Relaxed structures from a DFT study of Zn(C2H5)(dmap) adsorbed on Cu(111)

They can include metastable forms and reference structures, such as a clean host or a free molecule. Learned potentials proposed many of the starting structures, and made any amorphous part.

A slab (C7Cu100H17NOZn), relaxed in rev-vdW-DF2 with the first 50 atoms held:
127
Lattice="12.7551 0 0 -6.3776 11.0463 0 0 0 25" pbc="T T F"
Cu 1.275 0.736 6
Cu 3.826 0.736 6
Cu 6.378 0.736 6
Cu 8.929 0.736 6
Cu 11.48 0.736 6
Cu 0 2.946 6
Cu 2.551 2.946 6
Cu 5.102 2.946 6
Cu 7.653 2.946 6
Cu 10.204 2.946 6
Cu -1.276 5.155 6
Cu 1.275 5.155 6
Cu 3.826 5.155 6
Cu 6.378 5.155 6
Cu 8.929 5.155 6
Cu -2.551 7.364 6
Cu 0 7.364 6
Cu 2.551 7.364 6
Cu 5.102 7.364 6
Cu 7.653 7.364 6
Cu -3.827 9.573 6
Cu -1.276 9.573 6
Cu 1.275 9.573 6
Cu 3.826 9.573 6
Cu 6.378 9.573 6
Cu 0 0 8.083
Cu 2.551 0 8.083
Cu 5.102 0 8.083
Cu 7.653 0 8.083
Cu 10.204 0 8.083
Cu -1.276 2.209 8.083
Cu 1.276 2.209 8.083
Cu 3.826 2.209 8.083
Cu 6.378 2.209 8.083
Cu 8.929 2.209 8.083
Cu -2.551 4.418 8.083
Cu 0 4.418 8.083
Cu 2.551 4.418 8.083
Cu 5.102 4.418 8.083
Cu 7.653 4.418 8.083
Cu -3.827 6.628 8.083
Cu -1.276 6.628 8.083
Cu 1.275 6.628 8.083
Cu 3.826 6.628 8.083
Cu 6.378 6.628 8.083
Cu -5.102 8.837 8.083
Cu -2.551 8.837 8.083
Cu 0 8.837 8.083
Cu 2.551 8.837 8.083
Cu 5.102 8.837 8.083
Cu -0.002 1.471 10.147
Cu 5.098 1.472 10.15
Cu 10.201 1.472 10.149
Cu -1.286 3.691 10.141
Cu 6.372 3.685 10.146
Cu 8.921 3.687 10.149
Cu -0.009 5.891 10.142
Cu 2.549 5.89 10.141
Cu 5.107 5.892 10.139
Cu 7.654 5.895 10.15
Cu 1.269 8.101 10.146
Cu 3.83 8.101 10.144
Cu -5.1 10.31 10.147
Cu -2.557 10.314 10.15
Cu 5.102 10.303 10.145
Cu 2.546 1.5 10.198
Cu 7.65 1.472 10.152
Cu 1.287 3.675 10.169
Cu 3.803 3.673 10.187
Cu -2.546 5.89 10.166
Cu -3.825 8.099 10.154
Cu -1.28 8.101 10.153
Cu 6.381 8.1 10.15
Cu -0.004 10.309 10.151
Cu 2.549 10.308 10.15
Cu 1.254 0.716 12.208
Cu 3.832 0.724 12.212
Cu 6.375 0.732 12.216
Cu 8.918 0.729 12.217
Cu 11.463 0.717 12.199
Cu -0.047 2.933 12.165
Cu 5.118 2.942 12.197
Cu 7.645 2.947 12.217
Cu 10.17 2.941 12.194
Cu 1.257 5.189 12.184
Cu 3.848 5.191 12.181
Cu 6.381 5.16 12.213
Cu 8.929 5.159 12.216
Cu -2.553 7.363 12.228
Cu -0.009 7.37 12.221
Cu 2.552 7.374 12.191
Cu 5.105 7.373 12.215
Cu 7.653 7.365 12.219
Cu -3.831 9.571 12.216
Cu -1.279 9.57 12.218
Cu 1.269 9.572 12.213
Cu 3.819 9.57 12.215
Cu 6.373 9.567 12.217
Cu -1.26 5.159 12.263
Cu 2.551 2.949 12.381
O 2.206 3.326 14.331
Zn 0.346 4.099 14.434
H 10.763 2.883 14.481
H 3.667 4.777 14.654
H 2.459 6.588 14.714
H 4.754 2.555 14.762
C -1.234 3.129 15.244
C 3.153 3.943 15.192
H 0.909 7.307 15.201
H -0.322 1.143 15.261
C 4.209 2.944 15.639
C 1.756 6.701 15.552
H -1.709 3.854 15.926
C -0.769 1.865 15.964
N 1.272 5.382 15.996
H 3.736 2.091 16.15
H 4.944 3.412 16.313
C 2.401 4.511 16.398
H 2.267 7.23 16.38
H 11.147 1.353 16.468
H -0.007 2.073 16.733
H -0.516 6.175 16.783
H 1.981 3.664 16.966
H 3.093 5.065 17.064
C 0.335 5.567 17.117
H -0.038 4.592 17.457
H 0.829 6.079 17.964

A slab (C7Cu100H17NOZn), relaxed in rev-vdW-DF2 with the first 50 atoms held:
127
Lattice="12.7551 0 0 -6.3776 11.0463 0 0 0 25" pbc="T T F"
Cu 1.275 0.736 6
Cu 3.826 0.736 6
Cu 6.378 0.736 6
Cu 8.929 0.736 6
Cu 11.48 0.736 6
Cu 0 2.946 6
Cu 2.551 2.946 6
Cu 5.102 2.946 6
Cu 7.653 2.946 6
Cu 10.204 2.946 6
Cu -1.276 5.155 6
Cu 1.275 5.155 6
Cu 3.826 5.155 6
Cu 6.378 5.155 6
Cu 8.929 5.155 6
Cu -2.551 7.364 6
Cu 0 7.364 6
Cu 2.551 7.364 6
Cu 5.102 7.364 6
Cu 7.653 7.364 6
Cu -3.827 9.573 6
Cu -1.276 9.573 6
Cu 1.275 9.573 6
Cu 3.826 9.573 6
Cu 6.378 9.573 6
Cu 0 0 8.083
Cu 2.551 0 8.083
Cu 5.102 0 8.083
Cu 7.653 0 8.083
Cu 10.204 0 8.083
Cu -1.276 2.209 8.083
Cu 1.276 2.209 8.083
Cu 3.826 2.209 8.083
Cu 6.378 2.209 8.083
Cu 8.929 2.209 8.083
Cu -2.551 4.418 8.083
Cu 0 4.418 8.083
Cu 2.551 4.418 8.083
Cu 5.102 4.418 8.083
Cu 7.653 4.418 8.083
Cu -3.827 6.628 8.083
Cu -1.276 6.628 8.083
Cu 1.275 6.628 8.083
Cu 3.826 6.628 8.083
Cu 6.378 6.628 8.083
Cu -5.102 8.837 8.083
Cu -2.551 8.837 8.083
Cu 0 8.837 8.083
Cu 2.551 8.837 8.083
Cu 5.102 8.837 8.083
Cu -0.015 1.482 10.132
Cu 7.649 1.48 10.148
Cu 1.273 3.679 10.148
Cu 6.373 3.679 10.148
Cu -0.003 5.885 10.149
Cu 7.652 5.892 10.145
Cu -1.277 8.087 10.13
Cu 6.376 8.098 10.146
Cu 0.009 10.316 10.137
Cu 2.557 10.315 10.148
Cu 5.099 10.316 10.144
Cu 2.563 1.464 10.17
Cu 5.08 1.461 10.19
Cu 10.196 1.481 10.15
Cu -1.285 3.687 10.151
Cu 3.827 3.683 10.151
Cu 8.923 3.688 10.153
Cu -2.557 5.9 10.155
Cu 2.551 5.89 10.153
Cu 5.101 5.891 10.152
Cu -3.824 8.121 10.177
Cu 1.275 8.1 10.152
Cu 3.826 8.102 10.152
Cu -5.091 10.305 10.16
Cu -2.553 10.316 10.178
Cu -1.2 9.53 12.143
Cu 6.39 0.735 12.21
Cu 8.925 0.744 12.217
Cu 11.455 0.744 12.215
Cu 1.207 0.776 12.152
Cu -0.018 2.963 12.216
Cu 2.543 2.962 12.211
Cu 5.1 2.956 12.223
Cu 7.647 2.952 12.216
Cu 10.192 2.954 12.22
Cu -1.287 5.158 12.218
Cu 1.275 5.152 12.216
Cu 3.826 5.157 12.219
Cu 6.375 5.155 12.213
Cu 8.924 5.163 12.216
Cu 0.013 7.34 12.203
Cu 2.557 7.361 12.217
Cu 5.099 7.362 12.217
Cu 7.641 7.356 12.205
Cu 1.307 9.573 12.205
Cu 3.827 9.575 12.22
Cu 6.351 9.57 12.194
Cu 3.835 0.757 12.323
Cu -2.545 7.374 12.252
Cu -3.854 9.551 12.276
O -3.203 10.648 13.979
H 1.446 0.608 14.54
Zn -2.176 8.94 14.476
H 7.814 7.273 14.743
H -0.022 6.592 14.847
H 7.28 9.44 14.775
H 0.361 9.104 14.856
C 2.265 0.013 15.009
H 3.27 1.856 15.472
C -0.447 8.65 15.452
C -4.803 9.808 15.57
C -0.137 7.19 15.768
C 8.194 7.396 15.769
N -3.876 8.697 15.897
C 2.994 0.924 15.989
H 8.907 6.584 15.971
H 0.804 7.085 16.336
H 3.925 0.466 16.354
H -0.931 6.706 16.36
H -0.545 9.252 16.373
H -5.429 10.064 16.447
H 7.347 7.319 16.477
H 2.355 1.179 16.848
C -3.346 8.818 17.269
H -2.822 9.77 17.398
H -2.639 8.001 17.461
H -4.169 8.761 18.006

A slab (C7Cu100H17NOZn), relaxed in rev-vdW-DF2 with the first 50 atoms held:
127
Lattice="12.7551 0 0 -6.3776 11.0463 0 0 0 25" pbc="T T F"
Cu 1.275 0.736 6
Cu 3.826 0.736 6
Cu 6.378 0.736 6
Cu 8.929 0.736 6
Cu 11.48 0.736 6
Cu 0 2.946 6
Cu 2.551 2.946 6
Cu 5.102 2.946 6
Cu 7.653 2.946 6
Cu 10.204 2.946 6
Cu -1.276 5.155 6
Cu 1.275 5.155 6
Cu 3.826 5.155 6
Cu 6.378 5.155 6
Cu 8.929 5.155 6
Cu -2.551 7.364 6
Cu 0 7.364 6
Cu 2.551 7.364 6
Cu 5.102 7.364 6
Cu 7.653 7.364 6
Cu -3.827 9.573 6
Cu -1.276 9.573 6
Cu 1.275 9.573 6
Cu 3.826 9.573 6
Cu 6.378 9.573 6
Cu 0 0 8.083
Cu 2.551 0 8.083
Cu 5.102 0 8.083
Cu 7.653 0 8.083
Cu 10.204 0 8.083
Cu -1.276 2.209 8.083
Cu 1.276 2.209 8.083
Cu 3.826 2.209 8.083
Cu 6.378 2.209 8.083
Cu 8.929 2.209 8.083
Cu -2.551 4.418 8.083
Cu 0 4.418 8.083
Cu 2.551 4.418 8.083
Cu 5.102 4.418 8.083
Cu 7.653 4.418 8.083
Cu -3.827 6.628 8.083
Cu -1.276 6.628 8.083
Cu 1.275 6.628 8.083
Cu 3.826 6.628 8.083
Cu 6.378 6.628 8.083
Cu -5.102 8.837 8.083
Cu -2.551 8.837 8.083
Cu 0 8.837 8.083
Cu 2.551 8.837 8.083
Cu 5.102 8.837 8.083
Cu 0.003 1.48 10.149
Cu 2.55 1.478 10.149
Cu 10.213 1.481 10.131
Cu -1.271 3.686 10.148
Cu 8.928 3.68 10.146
Cu 2.547 5.893 10.147
Cu -1.278 8.089 10.133
Cu 3.824 8.097 10.146
Cu -5.113 10.316 10.146
Cu -2.563 10.314 10.137
Cu 5.101 10.315 10.144
Cu 5.119 1.459 10.189
Cu 7.638 1.465 10.169
Cu 1.277 3.686 10.154
Cu 3.828 3.678 10.151
Cu 6.373 3.682 10.151
Cu -2.552 5.887 10.152
Cu 0.001 5.896 10.152
Cu 5.099 5.89 10.153
Cu 7.649 5.889 10.153
Cu -3.832 8.099 10.152
Cu 1.268 8.119 10.172
Cu 6.373 8.102 10.153
Cu -0.001 10.317 10.176
Cu 2.538 10.306 10.159
Cu -1.354 9.533 12.147
Cu 1.268 0.744 12.218
Cu 3.804 0.732 12.212
Cu 11.492 0.743 12.213
Cu 8.987 0.775 12.154
Cu 2.547 2.949 12.22
Cu 0 2.953 12.219
Cu 5.096 2.951 12.226
Cu 7.654 2.963 12.208
Cu 10.211 2.963 12.212
Cu -1.276 5.155 12.216
Cu 1.269 5.159 12.219
Cu 3.82 5.154 12.215
Cu 6.37 5.156 12.22
Cu 8.92 5.154 12.217
Cu -2.576 7.343 12.207
Cu -0.014 7.364 12.24
Cu 2.55 7.357 12.212
Cu 5.095 7.362 12.22
Cu 7.637 7.361 12.218
Cu -3.865 9.577 12.201
Cu 3.845 9.57 12.192
Cu 6.368 9.575 12.22
Cu 6.368 0.75 12.321
Cu 1.287 9.552 12.266
O 0.641 10.63 14.004
H 8.766 0.599 14.483
Zn -0.287 8.858 14.462
H -2.651 7.83 14.677
H 2.971 9.456 14.744
H 2.516 7.278 14.779
C 7.965 0.011 14.992
H -3.034 10.306 15.089
C -2.014 8.393 15.378
H 6.993 1.87 15.461
C 2.308 9.819 15.548
C 2.12 7.409 15.797
N 1.406 8.697 15.895
C -2.748 9.624 15.907
C 7.28 0.944 15.982
H 1.421 6.586 16.005
H -1.745 7.694 16.189
H 6.36 0.501 16.391
H -3.676 9.346 16.437
H 2.946 10.091 16.412
H 2.959 7.363 16.518
H -2.136 10.208 16.614
H 7.954 1.208 16.812
C 0.861 8.836 17.259
H 0.29 9.765 17.354
H 0.192 7.992 17.472
H 1.679 8.841 18.004

A slab (C7Cu100H17NOZn), relaxed in rev-vdW-DF2 with the first 50 atoms held:
127
Lattice="12.7551 0 0 -6.3776 11.0463 0 0 0 25" pbc="T T F"
Cu 1.275 0.736 6
Cu 3.826 0.736 6
Cu 6.378 0.736 6
Cu 8.929 0.736 6
Cu 11.48 0.736 6
Cu 0 2.946 6
Cu 2.551 2.946 6
Cu 5.102 2.946 6
Cu 7.653 2.946 6
Cu 10.204 2.946 6
Cu -1.276 5.155 6
Cu 1.275 5.155 6
Cu 3.826 5.155 6
Cu 6.378 5.155 6
Cu 8.929 5.155 6
Cu -2.551 7.364 6
Cu 0 7.364 6
Cu 2.551 7.364 6
Cu 5.102 7.364 6
Cu 7.653 7.364 6
Cu -3.827 9.573 6
Cu -1.276 9.573 6
Cu 1.275 9.573 6
Cu 3.826 9.573 6
Cu 6.378 9.573 6
Cu 0 0 8.083
Cu 2.551 0 8.083
Cu 5.102 0 8.083
Cu 7.653 0 8.083
Cu 10.204 0 8.083
Cu -1.276 2.209 8.083
Cu 1.276 2.209 8.083
Cu 3.826 2.209 8.083
Cu 6.378 2.209 8.083
Cu 8.929 2.209 8.083
Cu -2.551 4.418 8.083
Cu 0 4.418 8.083
Cu 2.551 4.418 8.083
Cu 5.102 4.418 8.083
Cu 7.653 4.418 8.083
Cu -3.827 6.628 8.083
Cu -1.276 6.628 8.083
Cu 1.275 6.628 8.083
Cu 3.826 6.628 8.083
Cu 6.378 6.628 8.083
Cu -5.102 8.837 8.083
Cu -2.551 8.837 8.083
Cu 0 8.837 8.083
Cu 2.551 8.837 8.083
Cu 5.102 8.837 8.083
Cu 0.002 1.477 10.146
Cu 2.55 1.476 10.146
Cu 10.208 1.482 10.141
Cu 3.815 3.685 10.139
Cu 6.378 3.679 10.143
Cu 8.928 3.68 10.143
Cu 5.094 5.892 10.145
Cu 7.655 5.892 10.147
Cu -1.275 8.104 10.147
Cu 1.268 8.103 10.149
Cu 3.822 8.096 10.148
Cu -2.552 10.309 10.149
Cu 5.1 10.306 10.146
Cu 5.12 1.464 10.184
Cu 7.64 1.465 10.174
Cu -1.287 3.68 10.164
Cu 1.268 3.686 10.15
Cu -2.553 5.892 10.151
Cu -0.008 5.89 10.153
Cu 2.542 5.893 10.15
Cu -3.828 8.1 10.15
Cu 6.375 8.099 10.151
Cu -5.104 10.31 10.152
Cu -0.002 10.338 10.198
Cu 2.549 10.31 10.15
Cu 1.271 0.737 12.216
Cu 3.799 0.733 12.196
Cu 8.972 0.726 12.179
Cu 11.499 0.729 12.187
Cu -0.014 2.948 12.213
Cu 2.533 2.95 12.215
Cu 5.065 2.98 12.175
Cu 7.66 2.982 12.197
Cu -1.286 5.154 12.224
Cu 1.262 5.156 12.218
Cu 3.809 5.165 12.216
Cu 6.365 5.166 12.19
Cu 8.925 5.159 12.223
Cu -2.559 7.36 12.217
Cu -0.01 7.363 12.215
Cu 2.544 7.361 12.217
Cu 5.097 7.362 12.216
Cu 7.649 7.363 12.213
Cu -3.836 9.569 12.215
Cu -1.293 9.558 12.21
Cu 1.285 9.559 12.21
Cu 3.833 9.56 12.207
Cu 6.378 9.568 12.218
Cu 10.172 2.947 12.262
Cu 6.366 0.738 12.374
O 6.757 1.21 14.291
Zn 8.617 1.978 14.482
H -0.881 2.264 14.715
H 5.202 2.537 14.684
H 6.351 4.36 14.655
H 4.277 0.249 14.756
H 10.428 0.173 14.822
C 5.787 1.734 15.191
H 7.818 5.208 15.188
C 10.172 1.076 15.399
C 7.01 4.54 15.516
C 4.817 0.647 15.631
C 11.41 1.926 15.659
N 7.582 3.274 16.001
H -1.015 10.861 16.102
H -0.57 1.359 16.207
H -1.566 2.832 16.244
H 9.715 0.725 16.343
H 4.071 1.042 16.339
H 6.424 5.039 16.314
C 6.517 2.326 16.398
H 9.263 4.244 16.822
H 6.998 1.5 16.948
H 5.797 2.822 17.079
C 8.47 3.554 17.141
H 8.931 2.623 17.495
H 7.91 4.019 17.974
